Relaxed structures from a DFT study of these cases:
- a 2-atom Cu cluster on monolayer WSe2
- a single Cu adatom on monolayer WSe2
- a 3-atom Cu cluster on monolayer WSe2
- a 4-atom Cu cluster on monolayer WSe2
- a 5-atom Cu cluster on monolayer WSe2
- a 6-atom Cu cluster on monolayer WSe2

They can include metastable forms and reference structures, such as a clean host or a free molecule. Learned potentials proposed many of the starting structures, and made any amorphous part.

A slab (CuSe32W16, net moment 1 μB), relaxed in r2SCAN+rVV10:
49
Lattice="13.1976 0 0 6.5988 11.4295 0 0 0 21.8" pbc="T T F"
Se 1.65 0.95 1.987
Se 4.953 0.954 1.995
Se 8.25 0.974 2.027
Se 11.547 0.955 1.996
Se 3.307 3.805 1.993
Se 6.618 3.8 2.027
Se 9.88 3.799 2.026
Se 13.19 3.805 1.993
Se 4.957 6.664 1.992
Se 8.25 6.666 1.996
Se 11.54 6.663 1.993
Se 14.848 6.668 1.993
Se 6.599 9.524 1.986
Se 9.896 9.527 1.987
Se 13.198 9.534 1.993
Se 16.498 9.533 1.992
W 3.298 -0.001 3.654
W 6.585 -0.001 3.667
W 4.941 2.846 3.666
W 11.554 2.846 3.666
W 1.649 2.855 3.651
W 8.248 2.857 3.714
W 3.302 5.713 3.655
W 6.604 5.728 3.667
W 9.891 5.725 3.667
W 13.194 5.713 3.655
W 4.949 8.572 3.651
W 8.246 8.575 3.654
W 11.545 8.573 3.651
W 14.847 8.575 3.655
W 6.6 11.426 3.653
W 16.511 11.427 3.667
Se 1.65 0.95 5.317
Se 4.937 0.945 5.335
Se 11.563 0.944 5.334
Se 3.287 3.81 5.321
Se 13.211 3.81 5.321
Se 4.941 6.679 5.323
Se 8.248 6.685 5.334
Se 11.555 6.679 5.321
Se 14.848 6.667 5.316
Se 6.599 9.525 5.319
Se 9.896 9.526 5.317
Se 13.191 9.513 5.321
Se 16.504 9.512 5.323
Se 8.25 0.874 5.376
Se 9.965 3.849 5.377
Se 6.532 3.85 5.376
Cu 8.247 2.857 6.641

A slab (CuSe32W16, net moment 1 μB), relaxed in r2SCAN+rVV10:
49
Lattice="13.1976 0 0 6.5988 11.4295 0 0 0 21.8" pbc="T T F"
Se 1.65 0.972 2.026
Se 4.948 0.953 1.994
Se 8.248 0.951 1.987
Se 11.549 0.953 1.994
Se 3.282 3.8 2.026
Se 6.593 3.806 1.992
Se 9.904 3.806 1.993
Se 13.215 3.8 2.026
Se 4.943 6.664 1.992
Se 8.248 6.667 1.992
Se 11.554 6.664 1.993
Se 14.847 6.666 1.994
Se 6.598 9.531 1.993
Se 9.899 9.531 1.993
Se 13.199 9.525 1.986
Se 16.496 9.525 1.987
W 3.313 0 3.665
W 13.184 0 3.665
W 4.956 2.845 3.665
W 11.541 2.846 3.665
W 1.65 2.857 3.711
W 8.248 2.854 3.653
W 6.597 5.714 3.656
W 9.9 5.714 3.656
W 13.204 5.726 3.665
W 16.49 5.726 3.665
W 8.248 8.574 3.656
W 11.55 8.573 3.653
W 14.847 8.576 3.654
W 18.144 8.573 3.653
W 13.201 11.427 3.654
W 16.494 11.428 3.654
Se 4.962 0.945 5.336
Se 8.248 0.95 5.32
Se 11.535 0.945 5.336
Se 6.61 3.81 5.322
Se 9.887 3.81 5.322
Se 4.955 6.677 5.322
Se 8.248 6.667 5.319
Se 11.542 6.677 5.322
Se 14.847 6.682 5.336
Se 6.593 9.515 5.322
Se 9.904 9.515 5.322
Se 13.2 9.526 5.319
Se 16.494 9.526 5.32
Se 1.65 0.88 5.376
Se 3.363 3.846 5.375
Se 13.134 3.846 5.376
Cu 1.65 2.857 6.662

A slab (CuSe32W16, net moment 1 μB), relaxed in PBEsol:
49
Lattice="13.0828 0 0 6.5414 11.33 0 0 0 21.6103" pbc="T T F"
Se 8.177 0.942 1.945
Se 13.085 9.443 1.945
Se 16.352 9.443 1.946
Se 4.905 0.945 1.954
Se 11.448 0.944 1.954
Se 1.635 0.966 1.986
Se 3.252 3.766 1.986
Se 6.535 3.772 1.953
Se 9.818 3.772 1.953
Se 13.102 3.766 1.985
Se 4.899 6.606 1.953
Se 8.177 6.609 1.952
Se 11.454 6.606 1.953
Se 14.718 6.608 1.954
Se 6.541 9.449 1.953
Se 9.813 9.449 1.953
W 3.284 0.001 3.634
W 13.07 0.001 3.633
W 4.912 2.821 3.634
W 8.177 2.828 3.62
W 11.441 2.821 3.633
W 6.539 5.664 3.625
W 9.814 5.664 3.624
W 13.09 5.676 3.633
W 16.346 5.676 3.634
W 8.177 8.5 3.624
W 11.451 8.5 3.62
W 14.718 8.502 3.622
W 17.985 8.499 3.621
W 13.087 11.327 3.622
W 16.349 11.328 3.622
W 1.635 2.832 3.683
Se 4.921 0.936 5.312
Se 8.177 0.941 5.296
Se 11.433 0.936 5.312
Se 6.554 3.776 5.298
Se 9.8 3.776 5.298
Se 4.912 6.62 5.299
Se 8.177 6.609 5.296
Se 11.441 6.62 5.298
Se 14.718 6.626 5.312
Se 6.535 9.431 5.298
Se 9.819 9.431 5.298
Se 13.085 9.443 5.296
Se 16.351 9.443 5.297
Se 1.635 0.866 5.352
Se 3.338 3.816 5.352
Se 13.015 3.816 5.351
Cu 1.635 2.832 6.628

A slab (CuSe32W16, net moment 1 μB), relaxed in rev-vdW-DF2:
49
Lattice="13.2181 0 0 6.609 11.4472 0 0 0 21.8338" pbc="T T F"
Se 1.653 0.969 2.009
Se 4.956 0.954 1.984
Se 8.261 0.954 1.977
Se 11.567 0.955 1.984
Se 3.291 3.808 2.009
Se 6.605 3.812 1.984
Se 9.918 3.811 1.984
Se 13.231 3.808 2.009
Se 4.951 6.676 1.984
Se 8.261 6.678 1.982
Se 11.572 6.676 1.984
Se 14.87 6.676 1.984
Se 6.607 9.545 1.984
Se 9.915 9.546 1.984
Se 13.218 9.54 1.977
Se 16.523 9.539 1.977
W 3.315 0.001 3.671
W 13.208 0.001 3.671
W 1.652 2.862 3.706
W 4.961 2.852 3.671
W 8.261 2.858 3.662
W 11.561 2.853 3.671
W 6.607 5.723 3.663
W 9.916 5.723 3.663
W 13.224 5.732 3.671
W 16.517 5.732 3.671
W 8.261 8.588 3.663
W 11.569 8.587 3.662
W 14.87 8.59 3.66
W 18.172 8.587 3.662
W 13.222 11.445 3.661
W 16.519 11.445 3.66
Se 8.262 0.95 5.344
Se 6.618 3.816 5.346
Se 9.904 3.816 5.346
Se 4.961 6.685 5.346
Se 8.262 6.678 5.342
Se 11.561 6.685 5.346
Se 6.605 9.531 5.346
Se 9.918 9.531 5.346
Se 13.221 9.541 5.344
Se 16.519 9.541 5.344
Se 1.652 0.898 5.391
Se 4.969 0.947 5.357
Se 11.553 0.947 5.357
Se 3.353 3.844 5.39
Se 13.17 3.844 5.391
Se 14.871 6.692 5.357
Cu 1.653 2.862 6.789

A slab (Cu2Se32W16), relaxed in r2SCAN+rVV10:
50
Lattice="13.1976 0 0 6.5988 11.4295 0 0 0 21.8" pbc="T T F"
Se 1.649 0.952 2.002
Se 4.945 0.955 1.989
Se 8.257 0.957 1.993
Se 11.546 0.95 2.002
Se 3.299 3.804 1.99
Se 6.601 3.81 1.994
Se 9.901 3.811 1.997
Se 13.196 3.811 2.002
Se 4.957 6.673 1.993
Se 8.252 6.669 1.997
Se 11.548 6.668 2.002
Se 14.845 6.683 2.018
Se 6.596 9.524 2.002
Se 9.898 9.522 2.001
Se 13.21 9.515 2.017
Se 16.481 9.515 2.011
W 6.598 0.015 3.648
W 3.314 5.706 3.648
W 3.301 -0.001 3.663
W 1.65 2.859 3.664
W 4.949 2.857 3.656
W 8.25 2.861 3.66
W 11.545 2.856 3.665
W 6.603 5.714 3.658
W 9.896 5.713 3.663
W 13.189 5.711 3.666
W 8.245 8.57 3.665
W 11.541 8.568 3.666
W 14.851 8.575 3.703
W 18.142 8.57 3.664
W 16.493 11.426 3.664
W 19.793 11.428 3.665
Se 1.65 0.952 5.324
Se 4.951 0.958 5.322
Se 8.246 0.957 5.326
Se 11.545 0.951 5.328
Se 3.305 3.809 5.322
Se 6.599 3.811 5.322
Se 9.896 3.811 5.328
Se 13.196 3.805 5.329
Se 14.867 6.635 5.336
Se 4.953 6.661 5.326
Se 8.248 6.664 5.327
Se 11.542 6.664 5.336
Se 6.596 9.523 5.328
Se 9.893 9.526 5.329
Se 13.181 9.559 5.338
Se 16.508 9.532 5.356
Cu 15.146 7.472 7.541
Cu 14.09 9.424 7.539

A slab (Cu2Se32W16), relaxed in r2SCAN+rVV10:
50
Lattice="13.1976 0 0 6.5988 11.4295 0 0 0 21.8" pbc="T T F"
Se 1.65 0.95 1.99
Se 4.951 0.954 1.994
Se 8.251 0.954 1.997
Se 11.545 0.956 2
Se 3.305 3.814 1.996
Se 6.601 3.811 1.997
Se 9.9 3.81 2.002
Se 13.197 3.82 2.013
Se 4.945 6.665 2.002
Se 8.249 6.663 2.002
Se 11.556 6.661 2.022
Se 14.837 6.66 2.009
Se 6.598 9.523 2
Se 9.896 9.526 1.991
Se 13.204 9.528 1.994
Se 16.494 9.522 2.001
W 0 0.002 3.661
W 3.299 0 3.656
W 6.6 0.003 3.659
W 1.66 2.85 3.652
W 4.953 2.857 3.66
W 8.246 2.856 3.663
W 11.542 2.855 3.666
W 6.596 5.713 3.665
W 9.889 5.707 3.669
W 13.205 5.713 3.695
W 16.493 5.714 3.666
W 8.25 8.571 3.662
W 11.549 8.591 3.653
W 14.843 8.569 3.664
W 18.144 8.57 3.663
W 16.494 11.428 3.663
Se 1.654 0.949 5.323
Se 11.547 0.947 5.328
Se 4.949 0.952 5.322
Se 8.247 0.953 5.327
Se 3.303 3.805 5.328
Se 6.599 3.807 5.328
Se 9.892 3.804 5.337
Se 13.22 3.785 5.34
Se 4.947 6.667 5.329
Se 8.242 6.669 5.33
Se 11.535 6.696 5.334
Se 6.599 9.525 5.323
Se 9.897 9.532 5.324
Se 13.197 9.533 5.328
Se 16.495 9.523 5.327
Se 14.856 6.671 5.354
Cu 13.716 4.661 7.545
Cu 12.408 6.458 7.506

A slab (Cu2Se32W16), relaxed in r2SCAN+rVV10:
50
Lattice="13.1976 0 0 6.5988 11.4295 0 0 0 21.8" pbc="T T F"
Se 1.649 0.954 1.986
Se 4.949 0.96 1.99
Se 8.249 0.96 1.989
Se 11.549 0.953 1.986
Se 3.303 3.812 1.994
Se 6.6 3.838 2.043
Se 9.897 3.811 1.995
Se 13.198 3.809 1.986
Se 4.973 6.654 2.043
Se 8.225 6.653 2.043
Se 11.542 6.664 1.99
Se 14.854 6.663 1.99
Se 6.599 9.523 1.995
Se 9.892 9.521 1.99
Se 13.198 9.525 1.99
Se 16.504 9.522 1.989
W 3.297 0 3.65
W 9.898 0 3.65
W 6.598 0.002 3.653
W 13.197 0.002 3.653
W 1.648 2.856 3.653
W 4.934 2.852 3.666
W 8.263 2.851 3.666
W 11.549 2.856 3.653
W 6.598 5.714 3.746
W 9.909 5.704 3.666
W 13.197 5.713 3.65
W 16.485 5.704 3.666
W 8.245 8.587 3.666
W 11.545 8.57 3.653
W 14.849 8.571 3.652
W 18.149 8.588 3.666
Se 4.943 0.939 5.32
Se 8.255 0.938 5.321
Se 1.649 0.954 5.316
Se 11.549 0.953 5.317
Se 3.287 3.802 5.333
Se 9.912 3.802 5.333
Se 13.198 3.808 5.316
Se 11.563 6.669 5.321
Se 14.833 6.669 5.321
Se 6.599 9.54 5.333
Se 9.907 9.537 5.321
Se 13.198 9.525 5.313
Se 16.488 9.537 5.321
Se 6.6 3.715 5.37
Se 4.867 6.716 5.37
Se 8.331 6.715 5.371
Cu 6.598 5.715 6.675
Cu 6.596 5.714 8.896

A slab (Cu2Se32W16), relaxed in r2SCAN+rVV10:
50
Lattice="13.1976 0 0 6.5988 11.4295 0 0 0 21.8" pbc="T T F"
Se 1.649 0.962 1.99
Se 4.949 0.952 1.984
Se 8.247 0.953 1.983
Se 11.55 0.963 1.991
Se 3.295 3.812 1.995
Se 6.599 3.808 1.983
Se 9.905 3.812 1.993
Se 4.941 6.665 1.989
Se 8.256 6.664 1.988
Se 11.573 6.653 2.045
Se 14.824 6.652 2.045
Se 6.599 9.524 1.991
Se 9.904 9.52 1.989
Se 13.198 9.522 1.994
Se 16.493 9.519 1.989
Se 13.199 3.839 2.05
W 3.299 0 3.648
W 9.896 0 3.646
W 4.95 2.855 3.65
W 8.247 2.856 3.649
W 6.598 5.713 3.647
W 6.598 0.003 3.651
W 13.197 0.002 3.653
W 1.665 2.851 3.67
W 11.531 2.853 3.67
W 3.311 5.703 3.667
W 9.884 5.704 3.665
W 13.197 5.716 3.749
W 8.25 8.57 3.653
W 11.549 8.588 3.666
W 14.844 8.587 3.665
W 18.144 8.57 3.654
Se 1.657 0.936 5.322
Se 11.541 0.937 5.32
Se 4.95 0.953 5.315
Se 8.248 0.954 5.312
Se 3.317 3.8 5.334
Se 6.6 3.807 5.311
Se 9.882 3.802 5.333
Se 4.967 6.667 5.32
Se 8.232 6.668 5.319
Se 6.6 9.526 5.314
Se 9.889 9.539 5.321
Se 13.198 9.542 5.332
Se 16.505 9.539 5.32
Se 13.199 3.714 5.379
Se 11.461 6.719 5.373
Se 14.933 6.718 5.373
Cu 13.196 5.733 6.648
Cu 13.197 6.073 8.837

A slab (Cu2Se32W16), relaxed in r2SCAN+rVV10:
50
Lattice="13.1976 0 0 6.5988 11.4295 0 0 0 21.8" pbc="T T F"
Se 4.944 0.947 1.965
Se 1.642 0.961 2.001
Se 8.258 0.958 1.977
Se 11.554 0.959 1.992
Se 3.291 3.826 2.011
Se 6.611 3.823 1.982
Se 9.907 3.812 1.992
Se 13.205 3.814 2.02
Se 4.932 6.657 2.049
Se 8.238 6.661 2.013
Se 11.552 6.656 2
Se 14.857 6.652 2.011
Se 6.588 9.518 2.013
Se 9.886 9.517 1.994
Se 13.19 9.523 1.965
Se 16.514 9.528 1.982
W 3.3 0.002 3.65
W 6.598 0 3.629
W 9.902 0.004 3.649
W 4.971 2.845 3.624
W 8.254 2.859 3.649
W 11.55 8.572 3.65
W 14.848 8.597 3.624
W 13.193 0.004 3.667
W 1.655 2.855 3.682
W 11.542 2.854 3.661
W 6.6 5.694 3.684
W 9.899 5.709 3.667
W 13.198 5.72 3.682
W 16.481 5.705 3.713
W 8.243 8.569 3.673
W 18.13 8.583 3.684
Se 1.655 0.939 5.334
Se 4.961 0.946 5.303
Se 8.244 0.95 5.303
Se 11.539 0.953 5.33
Se 3.33 3.739 5.349
Se 6.604 3.781 5.328
Se 9.894 3.802 5.33
Se 8.256 6.662 5.337
Se 11.538 6.678 5.334
Se 14.801 6.729 5.349
Se 6.598 9.534 5.337
Se 9.905 9.529 5.319
Se 13.198 9.538 5.303
Se 16.475 9.543 5.328
Se 13.21 3.817 5.374
Se 4.977 6.683 5.391
Cu 3.305 5.718 6.843
Cu 14.565 4.599 7.32

A slab (Cu2Se32W16), relaxed in r2SCAN+rVV10:
50
Lattice="13.1976 0 0 6.5988 11.4295 0 0 0 21.8" pbc="T T F"
Se 1.657 0.969 2.009
Se 4.941 0.957 2.019
Se 8.24 0.955 1.992
Se 11.536 0.965 1.983
Se 3.289 3.794 2.011
Se 6.596 3.799 2
Se 9.909 3.804 2.013
Se 13.215 3.8 2.049
Se 4.956 6.665 1.964
Se 8.261 6.66 1.993
Se 11.559 6.661 2.013
Se 14.83 6.671 1.982
Se 6.604 9.52 1.966
Se 9.906 9.534 2
Se 13.191 9.531 1.993
Se 16.488 9.53 1.977
W 9.893 0.002 3.65
W 6.598 5.715 3.649
W 16.496 5.74 3.623
W 4.949 8.571 3.629
W 8.248 8.573 3.649
W 14.844 8.575 3.65
W 19.776 11.419 3.625
W 1.667 2.846 3.713
W 11.547 2.837 3.684
W 4.95 2.863 3.681
W 8.247 2.851 3.667
W 9.904 5.712 3.672
W 13.215 5.726 3.685
W 11.553 8.575 3.667
W 9.892 11.427 3.682
W 13.204 11.427 3.662
Se 8.252 0.945 5.331
Se 11.542 0.924 5.329
Se 6.608 3.821 5.334
Se 9.891 3.805 5.336
Se 3.344 3.87 5.347
Se 4.948 6.68 5.303
Se 8.241 6.671 5.319
Se 11.548 6.676 5.337
Se 14.87 6.686 5.329
Se 6.586 9.518 5.302
Se 9.893 9.511 5.334
Se 13.206 9.526 5.329
Se 16.502 9.521 5.303
Se 1.62 0.883 5.351
Se 4.935 0.96 5.373
Se 13.171 3.825 5.392
Cu 14.833 2.873 6.861
Cu 3.599 1.789 7.306

A slab (Cu2Se32W16), relaxed in r2SCAN+rVV10:
50
Lattice="13.1976 0 0 6.5988 11.4295 0 0 0 21.8" pbc="T T F"
Se 1.647 0.954 1.991
Se 4.949 0.951 1.985
Se 8.251 0.954 1.992
Se 11.548 0.982 2.044
Se 3.293 3.806 1.989
Se 6.605 3.806 1.989
Se 9.924 3.795 2.044
Se 13.172 3.795 2.044
Se 4.949 6.667 1.987
Se 8.255 6.663 1.989
Se 11.548 6.664 1.992
Se 14.841 6.663 1.989
Se 6.598 9.532 1.988
Se 9.899 9.525 1.985
Se 13.196 9.525 1.985
Se 16.497 9.532 1.989
W 4.949 2.856 3.649
W 8.25 8.573 3.648
W 14.846 8.573 3.649
W 3.3 0 3.653
W 6.599 0 3.652
W 1.662 2.845 3.666
W 8.237 2.845 3.666
W 11.548 2.857 3.749
W 3.299 5.714 3.653
W 6.599 5.714 3.652
W 9.903 5.731 3.666
W 13.193 5.731 3.666
W 4.949 8.573 3.652
W 11.548 8.573 3.652
W 6.615 11.425 3.666
W 16.481 11.425 3.666
Se 1.664 0.944 5.337
Se 8.235 0.944 5.337
Se 4.949 0.951 5.315
Se 3.315 3.811 5.321
Se 6.583 3.811 5.321
Se 4.949 6.667 5.316
Se 8.24 6.68 5.32
Se 11.548 6.684 5.337
Se 14.856 6.68 5.321
Se 6.605 9.511 5.32
Se 9.899 9.525 5.315
Se 13.196 9.525 5.316
Se 16.49 9.511 5.321
Se 11.548 0.853 5.374
Se 9.812 3.86 5.375
Se 13.284 3.86 5.374
Cu 11.548 2.858 6.65
Cu 11.55 2.848 8.869

A slab (Cu2Se32W16), relaxed in PBEsol:
50
Lattice="13.0828 0 0 6.5414 11.33 0 0 0 21.6103" pbc="T T F"
Se 4.9 0.94 1.922
Se 8.186 0.95 1.933
Se 11.454 0.951 1.948
Se 6.552 3.79 1.941
Se 9.821 3.778 1.948
Se 13.076 9.438 1.922
Se 16.37 9.444 1.941
Se 1.627 0.957 1.959
Se 3.261 3.802 1.982
Se 13.093 3.782 1.979
Se 4.883 6.596 2.017
Se 8.165 6.603 1.97
Se 11.454 6.596 1.959
Se 14.735 6.588 1.982
Se 6.53 9.434 1.97
Se 9.8 9.434 1.951
W 3.271 0.002 3.614
W 6.54 -0.001 3.594
W 9.816 0.004 3.614
W 13.077 0.004 3.631
W 4.928 2.821 3.593
W 8.182 2.834 3.614
W 11.441 2.829 3.626
W 9.813 5.658 3.631
W 8.171 8.494 3.637
W 11.449 8.497 3.614
W 14.719 8.523 3.593
W 1.639 2.83 3.653
W 6.545 5.643 3.653
W 13.082 5.669 3.653
W 16.337 5.656 3.702
W 17.972 8.511 3.653
Se 1.639 0.926 5.308
Se 4.919 0.936 5.277
Se 8.171 0.941 5.276
Se 11.438 0.944 5.302
Se 3.3 3.69 5.338
Se 6.548 3.746 5.304
Se 9.807 3.768 5.302
Se 8.189 6.605 5.31
Se 11.434 6.621 5.308
Se 14.658 6.678 5.338
Se 9.82 9.446 5.291
Se 6.544 9.454 5.31
Se 13.082 9.458 5.277
Se 16.33 9.463 5.304
Se 13.092 3.782 5.35
Se 4.956 6.638 5.372
Cu 3.302 5.683 6.77
Cu 14.452 4.567 7.264

A slab (Cu2Se32W16), relaxed in rev-vdW-DF2:
50
Lattice="13.2181 0 0 6.609 11.4472 0 0 0 21.8338" pbc="T T F"
Se 4.953 0.947 1.961
Se 1.644 0.957 1.989
Se 8.269 0.959 1.975
Se 11.572 0.961 1.989
Se 3.299 3.824 1.984
Se 6.622 3.826 1.977
Se 9.923 3.817 1.989
Se 13.224 3.819 2.005
Se 4.946 6.671 2.027
Se 8.252 6.672 2.005
Se 11.564 6.669 1.989
Se 14.875 6.669 1.984
Se 6.6 9.534 2.005
Se 9.901 9.532 1.988
Se 13.21 9.539 1.961
Se 16.538 9.545 1.976
W 6.608 0 3.644
W 4.972 2.854 3.633
W 14.871 8.602 3.633
W 3.305 0.001 3.659
W 9.917 0.005 3.662
W 13.214 0.003 3.677
W 1.662 2.859 3.678
W 8.267 2.863 3.662
W 11.564 2.861 3.673
W 6.61 5.705 3.689
W 9.914 5.719 3.677
W 13.221 5.734 3.677
W 16.502 5.712 3.695
W 8.255 8.582 3.682
W 11.567 8.585 3.659
W 18.159 8.595 3.689
Se 4.965 0.953 5.33
Se 8.256 0.951 5.334
Se 9.92 9.543 5.344
Se 13.222 9.546 5.33
Se 1.659 0.947 5.356
Se 11.56 0.955 5.357
Se 3.327 3.778 5.357
Se 6.611 3.79 5.352
Se 9.912 3.81 5.357
Se 13.241 3.829 5.383
Se 4.956 6.677 5.396
Se 8.265 6.672 5.362
Se 11.564 6.686 5.356
Se 14.849 6.715 5.358
Se 6.606 9.545 5.362
Se 16.501 9.554 5.351
Cu 3.506 5.84 7.193
Cu 14.731 4.705 7.364

A slab (Cu2Se32W16), relaxed in PBEsol:
50
Lattice="13.0828 0 0 6.5414 11.33 0 0 0 21.6103" pbc="T T F"
Se 4.906 0.942 1.941
Se 3.263 3.773 1.947
Se 6.549 3.772 1.947
Se 4.906 6.609 1.948
Se 8.184 6.604 1.947
Se 14.711 6.604 1.947
Se 9.813 9.443 1.941
Se 13.081 9.443 1.941
Se 6.541 9.45 1.947
Se 16.354 9.451 1.947
Se 1.632 0.946 1.953
Se 8.181 0.947 1.953
Se 11.447 0.977 2.009
Se 9.841 3.76 2.01
Se 13.054 3.76 2.009
Se 11.447 6.605 1.953
W 1.648 2.821 3.635
W 4.906 2.831 3.614
W 8.164 2.821 3.636
W 6.544 5.663 3.619
W 9.815 5.681 3.635
W 13.079 5.681 3.636
W 16.351 5.663 3.619
W 8.178 8.498 3.614
W 11.447 8.5 3.618
W 14.717 8.498 3.614
W 17.989 8.5 3.619
W 6.557 11.325 3.635
W 9.814 11.329 3.618
W 13.08 11.329 3.618
W 16.337 11.325 3.636
W 11.447 2.832 3.728
Se 1.651 0.935 5.31
Se 4.906 0.943 5.29
Se 8.16 0.934 5.31
Se 3.288 3.778 5.297
Se 6.523 3.779 5.297
Se 4.906 6.609 5.288
Se 8.166 6.624 5.297
Se 11.447 6.628 5.31
Se 14.729 6.624 5.297
Se 6.549 9.425 5.297
Se 9.813 9.442 5.29
Se 13.081 9.443 5.29
Se 16.346 9.425 5.297
Se 11.448 0.835 5.356
Se 9.717 3.831 5.356
Se 13.178 3.831 5.356
Cu 11.447 2.833 6.617
Cu 11.449 2.826 8.837

A slab (Cu2Se32W16), relaxed in rev-vdW-DF2:
50
Lattice="13.2181 0 0 6.609 11.4472 0 0 0 21.8338" pbc="T T F"
Se 1.65 0.955 1.981
Se 4.956 0.953 1.974
Se 8.264 0.955 1.981
Se 11.566 0.983 2.033
Se 3.299 3.813 1.978
Se 6.615 3.812 1.978
Se 9.939 3.801 2.033
Se 13.193 3.801 2.033
Se 4.957 6.678 1.979
Se 8.267 6.674 1.978
Se 11.566 6.675 1.981
Se 14.865 6.674 1.978
Se 6.609 9.546 1.978
Se 9.915 9.54 1.974
Se 13.217 9.54 1.974
Se 16.523 9.546 1.978
W 3.306 -0.001 3.658
W 6.608 -0.001 3.657
W 1.665 2.851 3.671
W 4.957 2.86 3.655
W 8.249 2.851 3.672
W 6.611 5.722 3.659
W 9.917 5.74 3.671
W 13.215 5.74 3.671
W 16.52 5.722 3.659
W 8.262 8.586 3.655
W 11.566 8.587 3.658
W 14.869 8.586 3.655
W 18.175 8.588 3.659
W 6.625 11.442 3.671
W 16.507 11.442 3.672
W 11.566 2.862 3.756
Se 4.957 0.952 5.338
Se 3.32 3.816 5.344
Se 6.594 3.817 5.344
Se 4.957 6.678 5.337
Se 8.253 6.69 5.344
Se 14.879 6.69 5.344
Se 6.616 9.526 5.344
Se 9.915 9.54 5.338
Se 13.216 9.54 5.338
Se 16.516 9.526 5.344
Se 1.666 0.946 5.357
Se 8.247 0.946 5.357
Se 11.566 0.856 5.393
Se 9.829 3.865 5.394
Se 13.303 3.865 5.393
Se 11.566 6.694 5.357
Cu 11.566 2.862 6.743
Cu 11.569 2.856 8.99

A slab (Cu3Se32W16, net moment 1 μB), relaxed in r2SCAN+rVV10:
51
Lattice="13.1976 0 0 6.5988 11.4295 0 0 0 21.8" pbc="T T F"
Se 8.251 0.949 2
Se 11.546 0.949 1.999
Se 1.651 0.964 1.996
Se 4.948 0.964 1.996
Se 3.3 3.807 1.998
Se 6.597 3.809 2.001
Se 9.899 3.806 2.003
Se 13.2 3.809 2.003
Se 4.949 6.67 1.999
Se 8.248 6.664 1.996
Se 11.55 6.663 1.995
Se 14.848 6.672 1.999
Se 6.591 9.521 1.994
Se 9.899 9.524 2.023
Se 13.207 9.521 1.993
Se 16.497 9.524 2.002
W 3.299 0.032 3.662
W 1.656 2.862 3.671
W 4.943 2.863 3.671
W 8.244 2.854 3.665
W 11.551 2.853 3.666
W 6.596 5.714 3.662
W 9.899 5.715 3.663
W 13.199 5.717 3.663
W 16.493 5.714 3.657
W 8.22 8.559 3.664
W 11.576 8.558 3.662
W 14.848 8.571 3.668
W 18.144 8.572 3.667
W 6.601 11.422 3.652
W 13.193 11.42 3.651
W 16.497 11.427 3.666
Se 8.243 0.948 5.324
Se 11.554 0.948 5.326
Se 3.299 3.81 5.345
Se 6.602 3.816 5.33
Se 9.898 3.808 5.326
Se 13.195 3.815 5.33
Se 4.946 6.663 5.327
Se 8.245 6.659 5.33
Se 11.552 6.661 5.331
Se 14.85 6.664 5.33
Se 6.592 9.528 5.335
Se 9.9 9.505 5.291
Se 13.203 9.527 5.337
Se 16.497 9.524 5.33
Se 1.658 0.978 5.353
Se 4.943 0.978 5.353
Cu 3.293 0.975 7.202
Cu 9.926 10.036 7.523
Cu 9.93 11.418 9.303

A slab (Cu3Se32W16, net moment 1 μB), relaxed in r2SCAN+rVV10:
51
Lattice="13.1976 0 0 6.5988 11.4295 0 0 0 21.8" pbc="T T F"
Se 1.649 0.956 1.991
Se 4.95 0.956 2.001
Se 8.252 0.954 2.003
Se 11.542 0.955 1.986
Se 3.298 3.812 1.998
Se 6.601 3.814 2.005
Se 9.898 3.808 1.997
Se 13.194 3.807 1.995
Se 4.954 6.668 2.001
Se 8.243 6.658 1.993
Se 11.545 6.665 1.993
Se 14.849 6.663 1.996
Se 6.592 9.523 2.025
Se 9.902 9.524 1.986
Se 13.196 9.524 1.99
Se 16.504 9.528 2.015
W 9.91 0.018 3.672
W 13.188 0.034 3.658
W 4.947 2.861 3.666
W 8.254 2.859 3.668
W 11.547 2.853 3.662
W 14.845 2.857 3.661
W 3.303 5.714 3.662
W 6.601 5.718 3.674
W 9.898 5.713 3.661
W 13.192 5.71 3.659
W 4.939 8.55 3.691
W 8.277 8.555 3.653
W 11.547 8.574 3.657
W 14.833 8.568 3.655
W 9.896 11.426 3.66
W 13.198 11.425 3.664
Se 1.651 0.957 5.328
Se 4.947 0.951 5.325
Se 8.246 0.955 5.334
Se 3.293 3.807 5.332
Se 6.601 3.806 5.336
Se 9.904 3.812 5.332
Se 13.195 3.809 5.326
Se 8.257 6.667 5.341
Se 11.547 6.668 5.323
Se 14.837 6.663 5.329
Se 6.637 9.543 5.312
Se 9.906 9.523 5.327
Se 13.19 9.521 5.328
Se 16.465 9.537 5.333
Se 11.551 0.958 5.35
Se 4.947 6.64 5.353
Cu 5.047 7.359 7.618
Cu 6.154 9.38 7.581
Cu 17.081 9.427 7.603

A slab (Cu3Se32W16, net moment 1 μB), relaxed in r2SCAN+rVV10:
51
Lattice="13.1976 0 0 6.5988 11.4295 0 0 0 21.8" pbc="T T F"
Se 1.649 0.95 1.971
Se 4.953 0.962 1.993
Se 8.25 0.966 1.998
Se 11.544 0.955 1.98
Se 3.306 3.827 2.038
Se 6.602 3.807 1.954
Se 9.888 3.801 1.997
Se 13.192 3.821 1.986
Se 4.938 6.652 2.04
Se 8.242 6.658 1.995
Se 11.555 6.66 1.998
Se 14.869 6.655 2.043
Se 6.6 9.526 1.972
Se 9.906 9.52 1.991
Se 13.206 9.522 1.999
Se 16.484 9.524 1.986
W 0.001 0 3.64
W 3.29 0.003 3.65
W 14.816 2.835 3.647
W 18.147 8.614 3.648
W 6.602 0.004 3.657
W 5.002 2.873 3.663
W 8.219 2.877 3.663
W 11.552 2.853 3.654
W 6.612 5.657 3.664
W 9.899 5.708 3.657
W 13.191 5.706 3.677
W 16.496 5.715 3.734
W 8.242 8.579 3.65
W 11.555 8.567 3.662
W 14.855 8.583 3.678
W 16.504 11.426 3.654
Se 1.637 0.937 5.317
Se 4.952 0.947 5.319
Se 11.553 0.949 5.315
Se 8.253 0.954 5.321
Se 3.286 3.705 5.346
Se 9.9 3.804 5.323
Se 13.189 3.796 5.334
Se 5.034 6.734 5.345
Se 8.256 6.667 5.318
Se 11.531 6.664 5.333
Se 6.606 9.544 5.317
Se 9.897 9.526 5.315
Se 13.191 9.541 5.331
Se 16.505 9.54 5.336
Se 6.573 3.821 5.407
Se 14.785 6.704 5.388
Cu 3.325 5.719 6.7
Cu 5.3 4.478 7.341
Cu 3.851 5.38 8.893
